Relaxed crystal structures

CrVO3(AsO4) (P1), relaxed in r2SCAN:
{"group": "P1", "cell": {"a": 5.152, "b": 5.274, "c": 4.685, "alpha": 99.24, "beta": 99.79, "gamma": 96.23}, "sites": [["Cr", "1a", 0.646, 0.354, 0], ["As", "1a", 0.2199, 0.2022, 0.4005], ["V", "1a", 0.8087, 0.7872, 0.5817], ["O", "1a", 0.1145, 0.9049, 0.4723], ["O", "1a", 0.358, 0.4041, 0.7207], ["O", "1a", 0.5843, 0.6385, 0.2784], ["O", "1a", 0.9554, 0.3403, 0.2706], ["O", "1a", 0.6983, 0.0544, 0.7322], ["O", "1a", 0.4173, 0.1333, 0.1533], ["O", "1a", 0.8509, 0.5859, 0.8278]]}

CrV2O7 (C2), relaxed in r2SCAN:
{"group": "C2", "cell": {"a": 7.115, "b": 7.763, "c": 4.74, "beta": 104.59}, "sites": [["Cr", "2a", 0, 0.354, 0], ["V", "4c", 0.2004, -0.0201, 0.4046], ["O", "2b", 0, -0.1182, 0.5], ["O", "4c", 0.3821, 0.0084, 0.7201], ["O", "4c", 0.1273, 0.1714, 0.2529], ["O", "4c", 0.2815, -0.1436, 0.1696]]}

AlCrO3(AsO4) (P1), relaxed in r2SCAN:
{"group": "P1", "cell": {"a": 5.172, "b": 5.238, "c": 4.636, "alpha": 98.59, "beta": 100.2, "gamma": 96.94}, "sites": [["Al", "1a", 0.64, 0.345, 0], ["As", "1a", 0.2178, 0.2117, 0.3965], ["Cr", "1a", 0.8138, 0.7951, 0.5821], ["O", "1a", 0.1119, 0.9049, 0.488], ["O", "1a", 0.3639, 0.402, 0.718], ["O", "1a", 0.6078, 0.6517, 0.2778], ["O", "1a", 0.9483, 0.3274, 0.2551], ["O", "1a", 0.7022, 0.049, 0.7291], ["O", "1a", 0.4147, 0.1353, 0.1611], ["O", "1a", 0.8559, 0.5988, 0.818]]}

AlCrO3(AsO4) (P1), relaxed in r2SCAN+U:
{"group": "P1", "cell": {"a": 5.171, "b": 5.237, "c": 4.636, "alpha": 98.6, "beta": 100.18, "gamma": 96.93}, "sites": [["Al", "1a", 0.64, 0.345, 0], ["As", "1a", 0.2176, 0.2116, 0.3963], ["Cr", "1a", 0.8136, 0.7948, 0.5819], ["O", "1a", 0.1117, 0.9047, 0.4875], ["O", "1a", 0.3639, 0.4017, 0.7179], ["O", "1a", 0.6074, 0.6517, 0.2777], ["O", "1a", 0.9482, 0.3276, 0.2553], ["O", "1a", 0.7023, 0.0489, 0.7292], ["O", "1a", 0.4146, 0.1351, 0.161], ["O", "1a", 0.8557, 0.5984, 0.8178]]}

CoCrVO7 (P1), relaxed in r2SCAN:
{"group": "P1", "cell": {"a": 5.201, "b": 5.17, "c": 4.622, "alpha": 100.24, "beta": 99.63, "gamma": 94.95}, "sites": [["Co", "1a", 0.644, 0.351, 0], ["V", "1a", 0.2151, 0.1921, 0.4129], ["Cr", "1a", 0.804, 0.7836, 0.5883], ["O", "1a", 0.1017, 0.8764, 0.5103], ["O", "1a", 0.3456, 0.4012, 0.7397], ["O", "1a", 0.6016, 0.648, 0.2734], ["O", "1a", 0.9464, 0.3078, 0.2596], ["O", "1a", 0.6818, 0.0469, 0.7296], ["O", "1a", 0.431, 0.1514, 0.1799], ["O", "1a", 0.8401, 0.5788, 0.8184]]}

AlCrO3(AsO4) (P-1), no spin, relaxed in r2SCAN:
{"group": "P-1", "cell": {"a": 5.268, "b": 6.444, "c": 7.373, "alpha": 83.78, "beta": 91.58, "gamma": 81.34}, "sites": [["Al", "2i", 0.1807, 0.3034, 0.0922], ["Cr", "2i", 0.2851, 0.7765, 0.6107], ["As", "2i", 0.3186, 0.7682, 0.1651], ["O", "2i", 0.0465, 0.6832, 0.7075], ["O", "2i", 0.1225, 0.618, 0.0679], ["O", "2i", 0.1886, 0.0177, 0.1283], ["O", "2i", 0.2359, 0.0235, 0.595], ["O", "2i", 0.3213, 0.6854, 0.3955], ["O", "2i", 0.3827, 0.2946, 0.8942], ["O", "2i", 0.4549, 0.3062, 0.2588]]}
